Relaxed structures from a DFT study of the I2 stacking fault on (0001) in a random wurtzite Ga0.25Al0.75N alloy

They can include metastable forms and reference structures, such as a clean host or a free molecule. Learned potentials proposed many of the starting structures, and made any amorphous part.

The alloy (54 Al, 18 Ga and 72 N atoms), relaxed in r2SCAN:
144
Lattice="9.3758 -5.4131 0 0 10.8263 0 0 1.8044 15.1515" pbc="T T T"
Ga 6.244 -1.813 0.299
Al 1.554 0.903 0.295
Ga 4.676 0.901 0.301
Al 7.831 0.912 0.292
Al 0.013 3.597 0.302
Al 3.117 3.612 0.305
Ga 6.255 3.623 0.302
Al 1.566 6.32 0.294
Al 4.667 6.307 0.294
Al 7.832 6.312 0.296
Al 0.014 9.032 0.283
Al 3.11 9.014 0.299
N 6.204 -1.791 2.231
N 1.568 0.903 2.197
N 7.782 0.931 2.178
N 0.041 3.58 2.196
N 3.13 3.6 2.203
N 1.597 6.294 2.189
N 4.646 6.286 2.187
N 7.856 6.301 2.189
N 3.116 9.018 2.204
N 0.009 9.073 2.178
N 4.677 0.901 2.256
N 6.251 3.621 2.258
Al 4.663 -0.905 2.831
Ga 7.82 -0.904 2.823
Al 0.014 1.797 2.82
Al 3.113 1.81 2.811
Al 6.242 1.81 2.811
Al 1.573 4.506 2.811
Al 4.672 4.507 2.819
Al 7.828 4.519 2.814
Ga 0.011 7.234 2.816
Al 3.123 7.217 2.813
Ga 6.247 7.194 2.829
Al 1.568 9.935 2.81
N 4.681 -0.957 4.723
N 0.001 1.806 4.724
N 3.075 1.83 4.702
N 6.253 1.801 4.69
N 1.551 4.518 4.717
N 4.64 4.537 4.714
N 7.865 4.542 4.706
N 3.123 7.214 4.715
N 1.571 9.933 4.716
N 7.815 -0.952 4.763
N 0.045 7.247 4.762
N 6.253 7.197 4.779
Al 6.245 -1.824 5.345
Al 1.555 0.905 5.33
Ga 4.666 0.896 5.335
Al 0.012 3.6 5.34
Al 3.107 3.614 5.325
Ga 6.255 3.63 5.328
Al 1.577 6.31 5.338
Al 4.676 6.321 5.337
Al 7.827 6.321 5.347
Al 0.017 9.042 5.341
Al 3.112 9.007 5.325
Ga 7.825 0.895 5.359
N 6.281 -1.829 7.235
N 1.557 0.905 7.233
N 0.005 3.609 7.24
N 3.088 3.588 7.221
N 1.565 6.309 7.242
N 7.825 6.317 7.25
N 4.686 6.358 7.23
N 0.003 9.031 7.242
N 3.079 8.993 7.221
N 4.648 0.921 7.274
N 7.851 0.876 7.296
N 6.291 3.634 7.265
Al 0.005 1.813 7.842
Al 1.558 4.511 7.842
Al 0.015 7.23 7.843
Al 3.118 7.21 7.845
Al 1.561 9.935 7.832
Ga 4.678 -0.926 7.874
Al 7.818 -0.923 7.854
Al 3.099 1.81 7.867
Ga 6.257 1.804 7.9
Ga 4.676 4.517 7.873
Al 7.835 4.526 7.86
Al 6.259 7.209 7.854
N 9.34 1.835 9.741
N 0.006 1.863 9.746
N 1.608 4.492 9.745
N 3.164 7.185 9.747
N 1.608 9.963 9.728
N 4.682 -0.915 9.833
N 7.759 -0.931 9.754
N 3.13 1.81 9.779
N 4.695 4.502 9.831
N 7.778 4.503 9.76
N 6.251 7.208 9.77
N 6.244 1.802 9.853
Al 7.807 -2.713 10.38
Al 3.135 0.014 10.401
Al 6.24 -0.008 10.403
Ga 9.37 -0.012 10.366
Al 1.573 2.711 10.393
Al 4.681 2.704 10.419
Al 7.806 2.721 10.4
Al 3.135 5.405 10.391
Al 6.249 5.418 10.403
Ga 1.576 8.13 10.382
Al 4.69 8.102 10.392
Ga 0.003 10.844 10.39
N 7.854 -2.737 12.28
N 3.117 0.004 12.306
N 6.208 0.015 12.295
N 1.57 2.701 12.304
N 4.684 2.708 12.326
N 7.823 2.766 12.296
N 0.002 5.364 12.315
N 3.161 5.383 12.287
N 6.256 5.422 12.315
N 4.636 8.084 12.291
N 1.558 8.167 12.34
N 0.01 10.836 12.356
Ga 6.246 -1.828 12.919
Al 1.572 0.908 12.936
Al 4.667 0.907 12.922
Ga 7.81 0.916 12.927
Al 0.009 3.583 12.93
Al 3.122 3.604 12.928
Al 6.247 3.618 12.918
Ga 1.576 6.313 12.937
Al 4.685 6.303 12.924
Al 7.818 6.312 12.927
Al 0 9.041 12.946
Al 3.126 9.035 12.934
N 1.57 0.911 14.837
N 4.642 0.876 14.805
N 0 3.609 14.829
N 3.08 3.637 14.823
N 6.284 3.59 14.806
N 4.645 6.327 14.817
N 7.855 6.339 14.818
N 0.01 9.031 14.846
N 3.123 9.026 14.834
N 7.853 0.92 14.874
N 1.563 6.32 14.888
N 6.251 8.963 14.868

The alloy (54 Al, 18 Ga and 72 N atoms), relaxed in r2SCAN:
144
Lattice="9.3758 -5.4131 0 0 10.8263 0 1.5626 -0.9022 15.152" pbc="T T T"
Al 7.832 -4.513 0.296
Ga 6.245 -1.813 0.298
Al 9.388 -1.816 0.302
Al 1.556 0.902 0.295
Ga 4.678 0.899 0.301
Al 7.83 0.911 0.291
Al 3.118 3.611 0.305
Ga 6.256 3.624 0.302
Al 9.39 3.618 0.282
Al 1.565 6.319 0.294
Al 4.668 6.307 0.295
Al 3.111 9.013 0.298
N 7.854 -4.525 2.189
N 6.205 -1.791 2.23
N 9.415 -1.833 2.196
N 1.568 0.903 2.198
N 7.782 0.93 2.176
N 3.13 3.601 2.204
N 9.385 3.66 2.176
N 1.597 6.294 2.19
N 4.646 6.287 2.189
N 3.117 9.019 2.203
N 4.678 0.901 2.256
N 6.251 3.621 2.257
Al 9.389 -3.617 2.819
Al 1.568 -0.891 2.809
Al 4.664 -0.905 2.831
Ga 7.82 -0.904 2.824
Al 3.113 1.81 2.811
Al 6.243 1.81 2.81
Ga 9.386 1.821 2.816
Al 1.572 4.506 2.811
Al 4.673 4.507 2.82
Al 7.829 4.518 2.813
Al 3.123 7.218 2.813
Ga 6.247 7.195 2.83
N 9.375 -3.61 4.724
N 4.684 -0.958 4.722
N 1.57 -0.893 4.716
N 3.075 1.83 4.703
N 6.257 1.801 4.688
N 1.549 4.518 4.718
N 4.64 4.536 4.716
N 7.866 4.54 4.704
N 3.123 7.217 4.715
N 7.815 -0.953 4.764
N 9.421 1.835 4.761
N 6.252 7.199 4.779
Al 7.824 -4.509 5.344
Al 6.247 -1.823 5.35
Al 9.385 -1.817 5.34
Al 1.554 0.904 5.329
Ga 4.67 0.895 5.33
Al 3.104 3.614 5.325
Ga 6.258 3.629 5.328
Al 9.393 3.628 5.345
Al 1.577 6.313 5.336
Al 4.675 6.321 5.335
Al 3.113 9.012 5.325
Ga 7.828 0.895 5.361
N 6.287 -1.826 7.244
N 9.377 -1.814 7.241
N 1.555 0.906 7.232
N 3.08 3.591 7.223
N 9.381 3.615 7.248
N 1.567 6.315 7.239
N 7.816 6.309 7.243
N 4.682 6.359 7.228
N 3.08 9.007 7.221
N 4.655 0.922 7.267
N 7.856 0.874 7.297
N 6.295 3.632 7.266
Al 9.369 -3.613 7.838
Al 1.559 -0.888 7.843
Al 1.547 4.517 7.834
Al 3.119 7.223 7.836
Ga 4.683 -0.92 7.879
Al 7.826 -0.922 7.868
Al 3.104 1.808 7.852
Ga 6.263 1.801 7.899
Al 9.393 1.814 7.855
Ga 4.675 4.515 7.861
Al 7.838 4.522 7.87
Al 6.255 7.207 7.851
N 9.323 -3.633 9.742
N 1.571 -0.84 9.747
N 1.518 4.538 9.734
N 3.167 7.251 9.731
N 4.698 -0.906 9.84
N 7.807 -0.909 9.778
N 3.169 1.785 9.752
N 9.341 1.801 9.757
N 4.72 4.477 9.812
N 7.819 4.509 9.78
N 6.245 7.203 9.764
N 6.263 1.795 9.851
Al 9.375 -5.411 10.382
Al 4.703 -2.712 10.401
Al 7.796 -2.711 10.373
Al 3.135 0.004 10.403
Al 6.261 -0.008 10.42
Al 9.357 0.012 10.382
Ga 1.554 2.695 10.367
Al 4.697 2.688 10.407
Al 7.816 2.717 10.41
Ga 3.122 5.422 10.393
Al 6.257 5.408 10.392
Ga 1.565 8.14 10.389
N 9.419 -5.438 12.281
N 7.767 -2.689 12.272
N 3.133 -0.005 12.313
N 6.255 -0.001 12.327
N 9.379 0.06 12.282
N 1.562 2.659 12.316
N 4.724 2.674 12.301
N 7.821 2.721 12.32
N 6.2 5.385 12.292
N 3.113 5.46 12.35
N 4.682 8.114 12.307
N 1.571 8.131 12.356
Al 3.136 -1.802 12.935
Al 6.23 -1.802 12.918
Ga 9.368 -1.789 12.918
Al 1.573 0.879 12.934
Al 4.689 0.893 12.932
Al 7.811 0.915 12.919
Ga 3.137 3.605 12.942
Al 6.249 3.601 12.925
Al 9.383 3.61 12.929
Al 1.556 6.335 12.944
Al 4.686 6.325 12.938
Ga 7.809 6.298 12.916
N 3.135 -1.798 14.836
N 6.206 -1.833 14.801
N 1.564 0.902 14.832
N 4.646 0.927 14.826
N 7.848 0.884 14.807
N 6.208 3.622 14.819
N 9.419 3.634 14.819
N 1.57 6.324 14.845
N 4.685 6.317 14.837
N 9.415 -1.787 14.867
N 3.125 3.612 14.891
N 7.814 6.258 14.865

The alloy (54 Al, 18 Ga and 72 N atoms), relaxed in r2SCAN:
144
Lattice="9.3758 -5.4131 0 0 10.8263 0 -1.5626 -0.9022 15.1514" pbc="T T T"
Al 7.831 -4.514 0.297
Al 3.111 -1.812 0.298
Ga 6.243 -1.813 0.299
Al 1.557 0.903 0.294
Ga 4.676 0.9 0.302
Al 7.83 0.91 0.293
Al 0.014 3.596 0.302
Al 3.116 3.611 0.305
Ga 6.253 3.623 0.302
Al 1.566 6.319 0.294
Al 4.666 6.308 0.294
Al 0.014 9.031 0.282
N 7.855 -4.524 2.19
N 3.118 -1.808 2.202
N 6.204 -1.79 2.232
N 1.569 0.903 2.197
N 7.782 0.931 2.179
N 0.041 3.58 2.196
N 3.13 3.6 2.203
N 1.597 6.293 2.189
N 4.645 6.287 2.188
N 0.009 9.073 2.177
N 4.677 0.901 2.257
N 6.25 3.621 2.258
Ga 6.246 -3.632 2.829
Al 1.569 -0.891 2.808
Al 4.662 -0.905 2.832
Ga 7.821 -0.904 2.824
Al 0.015 1.796 2.82
Al 3.112 1.81 2.811
Al 6.242 1.81 2.811
Al 1.573 4.505 2.812
Al 4.672 4.507 2.819
Al 7.828 4.519 2.813
Ga 0.012 7.234 2.815
Al 3.122 7.218 2.813
N 4.68 -0.959 4.724
N 1.572 -0.894 4.714
N 0.003 1.804 4.724
N 3.074 1.83 4.702
N 6.254 1.804 4.691
N 1.551 4.517 4.717
N 4.639 4.537 4.714
N 7.865 4.542 4.706
N 3.121 7.216 4.713
N 6.25 -3.628 4.78
N 7.816 -0.952 4.765
N 0.047 7.248 4.762
Al 7.826 -4.504 5.343
Al 3.11 -1.818 5.33
Al 6.245 -1.822 5.345
Al 1.557 0.9 5.33
Ga 4.667 0.896 5.33
Al 0.012 3.597 5.341
Al 3.106 3.613 5.326
Ga 6.255 3.633 5.331
Al 1.578 6.309 5.336
Al 4.671 6.321 5.336
Al 0.018 9.044 5.341
Ga 7.827 0.899 5.359
N 7.822 -4.503 7.243
N 3.077 -1.831 7.229
N 6.283 -1.824 7.236
N 1.562 0.895 7.234
N 0.004 3.601 7.244
N 3.087 3.585 7.222
N 1.567 6.304 7.238
N 4.674 6.359 7.228
N 0.004 9.033 7.241
N 4.65 0.92 7.266
N 7.855 0.884 7.297
N 6.292 3.642 7.271
Al 6.25 -3.618 7.838
Al 7.822 -0.916 7.849
Al 0.01 1.801 7.84
Al 1.555 4.507 7.842
Al 0.024 7.232 7.842
Al 1.559 -0.897 7.856
Ga 4.68 -0.922 7.875
Al 3.102 1.806 7.862
Ga 6.255 1.807 7.891
Ga 4.671 4.52 7.875
Al 7.84 4.535 7.859
Al 3.111 7.212 7.855
N 6.197 -3.64 9.742
N 7.771 -0.885 9.745
N 0.05 1.782 9.744
N 1.599 4.482 9.745
N 0.047 7.258 9.736
N 1.575 -0.896 9.77
N 4.682 -0.911 9.835
N 3.133 1.799 9.771
N 6.211 1.793 9.835
N 4.682 4.507 9.837
N 7.824 4.57 9.759
N 3.118 7.21 9.767
Al 4.672 -2.72 10.384
Ga 7.809 -2.729 10.367
Al 0.019 0.003 10.394
Al 3.124 0.005 10.401
Al 6.24 -0.001 10.411
Al 1.579 2.698 10.379
Al 4.67 2.708 10.421
Ga 7.822 2.726 10.406
Ga 0.007 5.421 10.38
Al 3.115 5.413 10.393
Al 6.251 5.411 10.391
Al 1.581 8.134 10.391
N 7.816 -2.761 12.316
N 4.644 -2.695 12.28
N 0.014 -0.006 12.305
N 3.126 0.006 12.312
N 6.259 0.052 12.305
N 1.603 2.678 12.278
N 4.686 2.715 12.329
N 3.067 5.388 12.292
N 6.295 5.385 12.289
N -0.007 5.46 12.339
N 1.559 8.125 12.299
N 7.826 2.717 12.369
Al 7.827 -4.539 12.934
Al 3.107 -1.796 12.913
Ga 6.247 -1.798 12.927
Al 1.565 0.9 12.923
Al 4.685 0.911 12.922
Al 7.812 0.919 12.949
Ga 0.015 3.606 12.933
Al 3.119 3.603 12.925
Al 6.254 3.605 12.932
Al 1.559 6.332 12.934
Ga 4.682 6.293 12.918
Al 0.014 9.028 12.937
N 7.815 -4.513 14.832
N 3.081 -1.83 14.798
N 1.52 0.93 14.819
N 4.721 0.882 14.809
N 7.822 0.909 14.848
N 3.079 3.623 14.818
N 6.291 3.631 14.821
N 1.558 6.321 14.834
N 0.01 9.03 14.837
N 6.29 -1.791 14.874
N 0 3.612 14.885
N 4.687 6.256 14.867

The alloy (54 Al, 18 Ga and 72 N atoms), relaxed in r2SCAN:
144
Lattice="9.3758 -5.4131 0 0 10.8263 0 1.5626 0.9022 15.1523" pbc="T T T"
Ga 6.243 -1.814 0.294
Al 9.392 -1.816 0.308
Al 1.555 0.902 0.3
Ga 4.675 0.897 0.295
Al 7.834 0.911 0.298
Al 3.117 3.612 0.308
Ga 6.257 3.624 0.292
Al 9.389 3.619 0.293
Al 1.566 6.317 0.302
Al 4.664 6.307 0.299
Al 7.832 6.315 0.3
Al 3.106 9.012 0.298
N 6.204 -1.79 2.229
N 9.419 -1.833 2.201
N 1.569 0.901 2.201
N 7.784 0.932 2.182
N 3.13 3.601 2.205
N 9.385 3.66 2.183
N 1.597 6.293 2.195
N 4.644 6.288 2.191
N 7.856 6.302 2.192
N 3.116 9.018 2.202
N 4.677 0.9 2.252
N 6.252 3.623 2.252
Al 9.391 -3.617 2.823
Al 4.663 -0.904 2.829
Ga 7.82 -0.905 2.824
Al 3.114 1.809 2.811
Al 6.241 1.811 2.806
Ga 9.388 1.821 2.821
Al 1.574 4.505 2.817
Al 4.673 4.508 2.818
Al 7.827 4.519 2.816
Al 3.123 7.218 2.817
Ga 6.246 7.196 2.829
Al 1.568 9.935 2.813
N 9.377 -3.61 4.728
N 4.682 -0.957 4.721
N 3.074 1.83 4.702
N 6.253 1.803 4.686
N 1.55 4.517 4.724
N 4.639 4.539 4.713
N 7.864 4.54 4.708
N 3.123 7.216 4.717
N 1.57 9.932 4.717
N 7.817 -0.954 4.765
N 9.422 1.834 4.767
N 6.252 7.2 4.78
Al 6.245 -1.822 5.347
Al 9.387 -1.817 5.346
Al 1.556 0.901 5.332
Ga 4.667 0.897 5.331
Al 3.108 3.613 5.325
Ga 6.253 3.631 5.327
Al 9.392 3.629 5.347
Al 1.579 6.311 5.342
Al 4.676 6.323 5.339
Al 7.825 6.319 5.345
Al 3.113 9.011 5.326
Ga 7.823 0.896 5.356
N 6.284 -1.822 7.239
N 1.559 0.896 7.235
N 3.089 3.588 7.22
N 1.571 6.311 7.246
N 7.82 6.313 7.244
N 4.686 6.364 7.233
N 3.081 9.002 7.219
N 9.38 -1.815 7.251
N 4.648 0.925 7.269
N 7.848 0.878 7.292
N 6.285 3.637 7.263
N 9.377 3.614 7.251
Al 9.379 -3.619 7.845
Al 9.389 1.809 7.847
Al 1.559 4.509 7.838
Al 3.123 7.224 7.849
Al 1.561 9.927 7.849
Ga 4.679 -0.917 7.875
Al 7.823 -0.918 7.861
Al 3.098 1.809 7.862
Ga 6.254 1.808 7.895
Ga 4.673 4.522 7.875
Al 7.829 4.522 7.861
Al 6.262 7.215 7.851
N 9.377 -3.668 9.742
N 9.338 1.783 9.737
N 1.607 4.488 9.729
N 3.175 7.252 9.744
N 1.604 9.939 9.748
N 4.687 -0.895 9.824
N 7.777 -0.89 9.757
N 3.122 1.805 9.763
N 6.234 1.812 9.838
N 4.683 4.519 9.827
N 7.769 4.523 9.752
N 6.261 7.224 9.755
Al 6.246 -1.809 10.375
Ga 9.379 -1.82 10.367
Al 1.571 0.899 10.374
Al 4.672 0.909 10.396
Al 7.797 0.897 10.378
Al 3.132 3.596 10.381
Al 6.243 3.615 10.402
Ga 9.374 3.615 10.386
Ga 1.579 6.323 10.366
Al 4.705 6.332 10.374
Al 7.806 6.307 10.362
Al 3.131 9.028 10.392
N 6.216 -1.784 12.277
N 9.417 -1.83 12.316
N 1.566 0.895 12.286
N 4.672 0.909 12.301
N 7.77 0.92 12.28
N 3.126 3.564 12.28
N 6.247 3.608 12.31
N 9.378 3.607 12.348
N 7.818 6.255 12.266
N 1.574 6.372 12.311
N 4.737 6.35 12.276
N 3.122 9.03 12.303
Ga 7.801 -2.731 12.912
Al 3.124 0.004 12.918
Al 6.228 0.004 12.895
Ga 9.372 0.012 12.923
Al 1.58 2.685 12.924
Al 4.688 2.703 12.916
Al 7.807 2.708 12.911
Ga 3.147 5.411 12.918
Al 6.252 5.406 12.909
Al 9.387 5.414 12.909
Al 1.571 8.146 12.938
Al 4.682 8.132 12.917
N 3.128 0.007 14.829
N 6.201 -0.031 14.788
N 1.567 2.708 14.83
N 4.642 2.735 14.818
N 7.85 2.682 14.804
N 6.205 5.428 14.81
N 9.424 5.441 14.808
N 1.577 8.131 14.845
N 4.679 8.12 14.826
N 9.418 0.016 14.877
N 3.126 5.417 14.881
N 7.809 8.057 14.869

The alloy (54 Al, 18 Ga and 72 N atoms), relaxed in r2SCAN:
144
Lattice="9.3758 -5.4131 0 0 10.8263 0 -1.5626 0.9022 15.1524" pbc="T T T"
Al 7.831 -4.514 0.298
Ga 6.244 -1.813 0.288
Al 1.554 0.905 0.302
Ga 4.678 0.899 0.295
Al 7.834 0.909 0.293
Al 0.013 3.598 0.309
Al 3.117 3.612 0.309
Ga 6.261 3.622 0.295
Al 1.565 6.319 0.306
Al 4.668 6.306 0.301
Al 0.016 9.031 0.289
Al 3.107 9.015 0.303
N 7.854 -4.525 2.191
N 6.204 -1.79 2.225
N 1.568 0.903 2.202
N 7.783 0.93 2.178
N 0.039 3.581 2.201
N 3.129 3.601 2.206
N 1.596 6.294 2.198
N 4.645 6.287 2.192
N 3.116 9.02 2.206
N 0.009 9.073 2.181
N 4.678 0.901 2.252
N 6.252 3.621 2.254
Al 1.567 -0.891 2.813
Al 4.664 -0.904 2.83
Ga 7.818 -0.905 2.825
Al 0.013 1.797 2.823
Al 3.114 1.809 2.811
Al 6.242 1.81 2.808
Al 1.572 4.505 2.816
Al 4.674 4.507 2.818
Al 7.827 4.519 2.815
Ga 0.01 7.234 2.821
Al 3.123 7.218 2.817
Ga 6.246 7.197 2.829
N 4.683 -0.957 4.722
N 1.57 -0.895 4.718
N 0 1.804 4.727
N 3.075 1.829 4.702
N 6.253 1.802 4.687
N 1.55 4.517 4.722
N 4.64 4.538 4.714
N 7.865 4.541 4.707
N 3.124 7.216 4.718
N 7.816 -0.953 4.766
N 0.046 7.247 4.767
N 6.252 7.2 4.779
Al 7.824 -4.507 5.345
Al 6.246 -1.822 5.349
Al 1.555 0.902 5.331
Ga 4.667 0.897 5.332
Al 0.011 3.596 5.345
Al 3.107 3.613 5.324
Ga 6.255 3.631 5.327
Al 1.579 6.31 5.341
Al 4.676 6.322 5.338
Al 0.016 9.042 5.347
Al 3.113 9.01 5.326
Ga 7.824 0.896 5.358
N 7.819 -4.513 7.244
N 6.286 -1.824 7.241
N 1.557 0.898 7.234
N 3.087 3.587 7.218
N 1.572 6.309 7.245
N 4.686 6.361 7.232
N 3.081 9.002 7.22
N 4.647 0.924 7.272
N 7.851 0.879 7.294
N 0.005 3.598 7.25
N 6.288 3.637 7.263
N 0.001 9.029 7.25
Al 1.56 -0.897 7.846
Al 0.001 1.795 7.845
Al 1.558 4.508 7.841
Al 0.018 7.224 7.847
Al 3.123 7.221 7.848
Al 6.26 -3.615 7.853
Ga 4.68 -0.919 7.875
Al 7.824 -0.917 7.86
Al 3.096 1.81 7.863
Ga 6.255 1.808 7.895
Ga 4.672 4.518 7.871
Al 7.83 4.525 7.865
N 1.603 -0.882 9.743
N -0.003 1.749 9.74
N 1.603 4.486 9.734
N -0.025 7.202 9.736
N 3.177 7.247 9.743
N 6.254 -3.61 9.758
N 4.692 -0.899 9.826
N 7.778 -0.885 9.754
N 3.119 1.807 9.764
N 6.238 1.81 9.838
N 4.683 4.506 9.82
N 7.771 4.53 9.759
Al 3.128 -1.8 10.377
Al 6.253 -1.813 10.369
Al 1.565 0.903 10.371
Al 4.671 0.908 10.387
Al 7.808 0.905 10.371
Ga -0.003 3.594 10.375
Al 3.129 3.596 10.39
Al 6.247 3.612 10.401
Ga 1.583 6.321 10.377
Al 4.7 6.315 10.371
Al 7.806 6.316 10.374
Ga 0 9.033 10.391
N 6.292 -1.832 12.267
N 1.549 0.909 12.283
N 4.633 0.925 12.287
N 7.827 0.958 12.264
N 0.001 3.568 12.328
N 3.117 3.602 12.301
N 6.254 3.609 12.307
N 1.612 6.346 12.33
N 4.693 6.256 12.273
N 7.816 6.312 12.287
N 3.083 9.043 12.277
N 0.001 9.034 12.354
Al 7.818 -2.725 12.925
Al 0.001 0.015 12.921
Al 3.099 0.005 12.897
Ga 6.248 0.01 12.902
Al 1.567 2.699 12.918
Al 4.686 2.713 12.905
Al 7.814 2.725 12.93
Ga 0.009 5.419 12.931
Al 3.133 5.398 12.916
Al 6.264 5.408 12.905
Al 1.561 8.134 12.937
Ga 4.679 8.1 12.903
N 7.813 -2.704 14.83
N 0.005 0.013 14.831
N 3.075 -0.03 14.789
N 1.519 2.733 14.82
N 4.727 2.684 14.799
N 7.825 2.715 14.84
N 3.085 5.425 14.816
N 6.301 5.438 14.805
N 1.558 8.121 14.841
N 6.294 0.015 14.861
N -0.003 5.42 14.891
N 4.686 8.058 14.862

The alloy (54 Al, 18 Ga and 72 N atoms), relaxed in r2SCAN:
144
Lattice="9.3758 -5.4131 0 0 10.8263 0 0 -1.8044 15.1523" pbc="T T T"
Al 7.833 -4.512 0.297
Al 3.11 -1.815 0.303
Ga 6.243 -1.813 0.292
Al 1.552 0.906 0.302
Ga 4.674 0.9 0.291
Al 7.832 0.91 0.294
Al 0.014 3.601 0.309
Al 3.116 3.612 0.308
Ga 6.256 3.621 0.295
Al 1.566 6.319 0.301
Al 4.669 6.307 0.3
Al 0.015 9.031 0.297
N 7.856 -4.525 2.19
N 3.117 -1.809 2.206
N 6.204 -1.791 2.228
N 1.568 0.903 2.202
N 4.676 0.901 2.249
N 7.782 0.93 2.179
N 0.041 3.581 2.201
N 3.129 3.601 2.205
N 1.597 6.292 2.194
N 4.646 6.287 2.191
N 0.009 9.072 2.187
N 6.251 3.621 2.254
Ga 6.247 -3.631 2.829
Al 1.569 -0.891 2.813
Al 4.664 -0.904 2.829
Ga 7.819 -0.905 2.824
Al 0.014 1.797 2.824
Al 3.113 1.809 2.811
Al 6.241 1.809 2.807
Al 1.573 4.505 2.817
Al 4.673 4.507 2.819
Al 7.827 4.519 2.816
Ga 0.011 7.233 2.82
Al 3.124 7.216 2.816
N 4.683 -0.956 4.721
N 1.57 -0.894 4.718
N 0.001 1.804 4.729
N 3.075 1.83 4.702
N 6.253 1.802 4.686
N 1.55 4.517 4.723
N 4.64 4.539 4.714
N 7.864 4.541 4.708
N 3.123 7.215 4.716
N 6.252 -3.626 4.78
N 7.816 -0.953 4.765
N 0.046 7.246 4.765
Al 7.825 -4.506 5.346
Al 3.113 -1.816 5.325
Al 6.245 -1.822 5.348
Al 1.556 0.902 5.332
Ga 4.667 0.897 5.332
Al 0.011 3.597 5.346
Al 3.108 3.613 5.325
Ga 6.254 3.63 5.327
Al 1.579 6.311 5.341
Al 4.676 6.323 5.339
Al 0.016 9.041 5.346
Ga 7.824 0.896 5.357
N 7.819 -4.511 7.247
N 3.08 -1.826 7.218
N 6.283 -1.822 7.24
N 1.559 0.899 7.236
N 3.09 3.588 7.22
N 1.57 6.311 7.244
N 4.684 6.364 7.234
N 4.647 0.925 7.27
N 7.85 0.877 7.291
N 0.005 3.601 7.251
N 6.288 3.634 7.264
N 0.001 9.025 7.25
Al 1.56 -0.899 7.844
Al 0.004 1.798 7.844
Al 1.561 4.511 7.839
Al 3.119 7.223 7.849
Al 6.259 -3.611 7.853
Ga 4.677 -0.918 7.874
Al 7.821 -0.917 7.86
Al 3.1 1.811 7.866
Ga 6.256 1.803 7.896
Ga 4.676 4.522 7.87
Al 7.83 4.523 7.861
Al 0.015 7.221 7.851
N 1.601 -0.886 9.74
N 0.003 1.757 9.741
N 9.342 1.782 9.743
N 1.611 4.49 9.729
N 3.166 7.25 9.745
N 6.255 -3.605 9.76
N 4.683 -0.896 9.822
N 7.77 -0.889 9.754
N 3.125 1.81 9.77
N 6.24 1.802 9.838
N 4.693 4.518 9.82
N 7.772 4.528 9.753
Al 7.81 -4.511 10.357
Al 3.124 -1.798 10.385
Al 6.241 -1.809 10.375
Al 1.569 0.899 10.364
Al 4.674 0.905 10.399
Al 7.804 0.893 10.389
Ga 0.001 3.606 10.365
Al 3.141 3.604 10.382
Al 6.249 3.605 10.39
Ga 1.577 6.318 10.39
Al 4.696 6.328 10.372
Ga 0 9.029 10.387
N 7.853 -4.534 12.257
N 3.108 -1.801 12.293
N 6.203 -1.787 12.277
N 1.562 0.86 12.268
N 4.675 0.898 12.308
N 7.818 0.895 12.299
N 6.259 3.547 12.287
N 3.172 3.636 12.281
N 0.01 3.664 12.31
N 4.653 6.341 12.274
N 0.005 9.015 12.347
N 1.567 6.324 12.353
Al 4.664 -2.7 12.896
Ga 7.807 -2.7 12.912
Al 0.01 -0.007 12.92
Al 3.119 -0.005 12.911
Al 6.246 0.004 12.898
Ga 1.581 2.704 12.92
Al 4.689 2.695 12.914
Al 7.822 2.692 12.917
Al 0.001 5.438 12.937
Al 3.129 5.42 12.924
Ga 6.246 5.395 12.904
Al 1.569 8.127 12.937
N 4.638 -2.735 14.788
N 0.001 0.009 14.827
N 3.076 0.029 14.815
N 6.288 -0.022 14.794
N 4.643 2.721 14.814
N 7.861 2.728 14.815
N 0.011 5.425 14.845
N 3.123 5.412 14.832
N 1.569 8.129 14.843
N 7.854 -2.691 14.868
N 1.562 2.711 14.881
N 6.25 5.354 14.862
